Relaxed surfaces of CuHg2GaTe4 (I-4)

Miller indices refer to the conventional cell with roughly a = 6.3 Å, c = 12.4 Å. A slab's termination, or an adsorbate's site, needn't be the most stable one. Unless it was free, the lattice is the bulk crystal's, which may come from another functional.

A (102) slab (5 Cu, 5 Ga, 10 Hg and 20 Te atoms), relaxed in r2SCAN+rVV10 with the first 8 atoms held:
40
Lattice="6.2884 0 0 0 17.6269 0 0 0 23.3547" pbc="T T F"
Te 1.543 6.623 11.536
Te 1.774 2.035 11.598
Hg 0 4.247 11.648
Cu 0 8.653 11.648
Te 1.37 10.807 11.638
Ga 0 13.06 11.648
Hg 0 17.467 11.648
Te 1.601 15.149 11.819
Te 1.643 11.131 6.813
Te 1.564 15.341 7.019
Te 1.716 1.94 7.132
Te 1.869 6.532 7.161
Cu 0.543 13.17 7.747
Hg 0.401 8.905 7.784
Hg 0.421 4.274 7.861
Ga 0.43 17.474 7.862
Cu 3.032 2.056 9.341
Hg 2.946 10.988 9.251
Te 4.638 0.024 9.361
Ga 3.175 6.499 9.431
Te 4.939 13.044 9.392
Hg 3.101 15.173 9.39
Te 4.467 4.191 9.464
Te 4.658 8.657 9.653
Te 4.809 8.518 13.737
Te 4.652 13.251 13.732
Hg 3.183 10.855 13.837
Te 4.501 17.354 13.842
Ga 3.162 2.009 13.887
Hg 2.973 6.236 13.946
Te 4.773 4.098 14.01
Cu 2.995 15.255 14.001
Cu 0.501 4.226 15.482
Ga 0.413 8.528 15.455
Hg 0.491 13.048 15.494
Hg 0.491 17.4 15.475
Te 1.792 2.167 16.084
Te 1.477 6.375 16.324
Te 1.661 10.612 16.28
Te 1.915 15.207 16.315

A (102) slab (10 Cu, 10 Ga, 20 Hg and 40 Te atoms), relaxed in r2SCAN+rVV10 with the first 32 atoms held:
80
Lattice="6.2884 0 0 0 35.2537 0 0 0 25.275" pbc="T T F"
Te 4.918 8.605 11.315
Te 4.687 13.193 11.253
Te 4.918 26.232 11.315
Te 4.687 30.82 11.253
Ga 3.144 2.003 11.365
Hg 3.144 6.41 11.365
Hg 3.144 10.817 11.365
Cu 3.144 15.223 11.365
Te 4.515 17.377 11.355
Ga 3.144 19.63 11.365
Hg 3.144 24.037 11.365
Hg 3.144 28.444 11.365
Cu 3.144 32.85 11.365
Te 4.515 35.004 11.355
Te 4.745 4.092 11.536
Te 4.745 21.719 11.536
Te 1.543 2.136 13.456
Te 1.774 15.175 13.518
Te 1.543 19.763 13.456
Te 1.774 32.802 13.518
Cu 0 4.167 13.568
Te 1.37 6.32 13.558
Ga 0 8.573 13.568
Hg 0 12.98 13.568
Hg 0 17.387 13.568
Cu 0 21.793 13.568
Te 1.37 23.947 13.558
Ga 0 26.2 13.568
Hg 0 30.607 13.568
Hg 0 35.014 13.568
Te 1.601 10.662 13.739
Te 1.601 28.289 13.739
Te 5.319 6.634 7.891
Te 2.453 6.759 8.65
Te 1.789 24.316 8.892
Te 1.854 2.187 9.045
Te 1.527 10.619 9.001
Te 1.6 28.495 8.968
Te 1.795 14.961 9.139
Te 1.887 19.625 9.073
Te 1.792 32.771 9.131
Hg 0.176 4.459 9.219
Cu 0.257 8.371 9.297
Hg 0.519 22.063 9.682
Cu 0.583 26.329 9.738
Hg 0.464 35.135 9.726
Ga 0.481 12.826 9.754
Hg 0.499 17.317 9.761
Ga 0.496 30.652 9.764
Te 4.451 8.385 15.566
Te 4.802 21.666 15.65
Te 4.818 4.156 15.689
Te 4.653 26.377 15.657
Hg 3.162 1.846 15.805
Te 4.513 12.803 15.767
Ga 3.176 15.11 15.793
Hg 3.149 24.002 15.779
Te 4.499 30.483 15.754
Ga 3.149 32.764 15.809
Cu 3.097 10.592 15.86
Te 4.789 17.204 15.926
Hg 3.005 19.362 15.85
Cu 2.995 28.384 15.918
Te 4.787 34.828 15.919
Hg 2.247 5.723 16.323
Ga 0.634 3.877 17.098
Hg 0.075 9.324 17.12
Hg 0.514 12.981 17.382
Cu 0.523 17.364 17.387
Ga 0.409 21.667 17.363
Hg 0.487 26.186 17.425
Hg 0.482 30.521 17.394
Cu 0.514 34.955 17.391
Te 1.837 15.327 18.015
Te 1.799 32.902 18.02
Te 1.587 1.809 18.208
Te 1.988 10.741 18.214
Te 1.491 19.517 18.22
Te 1.642 23.743 18.224
Te 1.925 28.336 18.236

A (110) slab (3 Cu, 3 Ga, 6 Hg and 12 Te atoms), relaxed in r2SCAN+rVV10 with the first 8 atoms held:
24
Lattice="7.6095 0 0 -2.4129 7.2168 0 0 0 25.6618" pbc="T T F"
Te 1.308 4.387 11.577
Hg 3.805 0 11.74
Ga -1.206 3.608 11.74
Te 6.462 0.977 11.903
Te 5.212 4.667 13.841
Cu 0 0 13.963
Hg 2.598 3.608 13.963
Te 2.423 0.794 14.085
Te 6.377 0.752 6.982
Te 1.596 4.537 7.102
Ga 1.734 6.993 7.832
Hg -0.821 3.422 7.859
Te 2.59 1.107 9.362
Cu 2.48 3.712 9.39
Hg 7.568 0.023 9.52
Te 4.963 4.418 9.655
Te 6.328 0.799 15.995
Ga 3.836 0 16.225
Te 1.319 4.58 16.261
Hg 6.187 3.604 16.413
Cu 2.983 3.466 17.744
Hg -1.958 6.847 17.965
Te 2.801 1.025 18.365
Te 5.05 4.334 18.81

A (103) slab (3 Cu, 3 Ga, 6 Hg and 12 Te atoms), relaxed in r2SCAN+rVV10 with the first 10 atoms held:
24
Lattice="6.2884 0 0 -3.1442 11.2741 0 0 0 24.1816" pbc="T T F"
Cu 3.144 6.013 10.163
Te -1.774 8.127 10.574
Ga 3.144 10.335 11.024
Te 1.601 1.076 11.6
Hg 0 3.382 11.885
Te 1.774 5.544 12.265
Hg 0 7.704 12.746
Te 1.543 10.057 13.101
Cu 3.144 0.752 13.607
Te 4.515 2.866 14.019
Te 1.383 2.077 7.064
Te 1.783 6.271 7.968
Ga 0.481 4.088 8.248
Te 1.943 10.796 8.738
Hg 0.508 8.462 9.023
Hg 3.104 1.484 9.143
Te 4.638 3.974 9.703
Ga 3.163 5.129 14.485
Hg -2.711 10.088 14.855
Te -1.68 7.274 15.004
Hg 0.501 2.63 15.602
Te 2.143 0.428 16.037
Cu 0.169 6.138 16.04
Te 1.964 4.738 16.786

A (101) slab (6 Cu, 6 Ga, 12 Hg and 24 Te atoms), relaxed in r2SCAN+rVV10 with the first 22 atoms held:
48
Lattice="6.2884 0 0 0 13.8591 0 0 0 31.0714" pbc="T T F"
Te 4.687 2.116 11.872
Te 1.543 9.046 11.872
Hg 0 6.828 12.734
Hg 3.144 13.757 12.734
Te 1.774 4.715 13.39
Te 4.918 11.644 13.39
Hg 0 2.65 14.135
Hg 3.144 9.579 14.135
Te 1.601 0.506 15.034
Te 4.745 7.436 15.034
Ga 3.144 5.401 15.536
Ga 0 12.331 15.536
Te 4.515 3.262 16.243
Te 1.37 10.191 16.243
Cu 3.144 1.223 16.937
Cu 0 8.153 16.937
Te 1.543 6.192 17.476
Te 4.687 13.122 17.476
Hg 0 3.974 18.338
Hg 3.144 10.904 18.338
Te 1.774 1.861 18.993
Te 4.918 8.791 18.993
Te 2.041 7.745 7.571
Te 5.113 0.524 7.726
Hg 3.222 2.256 8.332
Hg 0.013 6.718 8.886
Hg 3.535 12.398 9.135
Te 4.961 10.097 9.185
Te 1.244 3.603 9.4
Ga 3.095 8.375 9.861
Ga 0.038 1.319 9.989
Te 4.388 6.139 10.679
Te 1.334 12.989 10.666
Cu 3.024 3.976 11.255
Cu 6.174 10.9 11.279
Hg 0.058 13.566 19.74
Hg 2.978 6.962 19.879
Te 4.763 4.693 20.572
Te 1.541 11.385 20.588
Ga 3.231 2.619 21.067
Ga 6.144 9.338 21.322
Te 4.326 0.27 21.786
Cu 0.511 5.144 21.964
Te 1.486 7.447 22.109
Cu 3.494 11.693 22.062
Hg 0.079 1.658 22.792
Te 1.942 3.478 23.222
Te 4.924 10.203 23.347
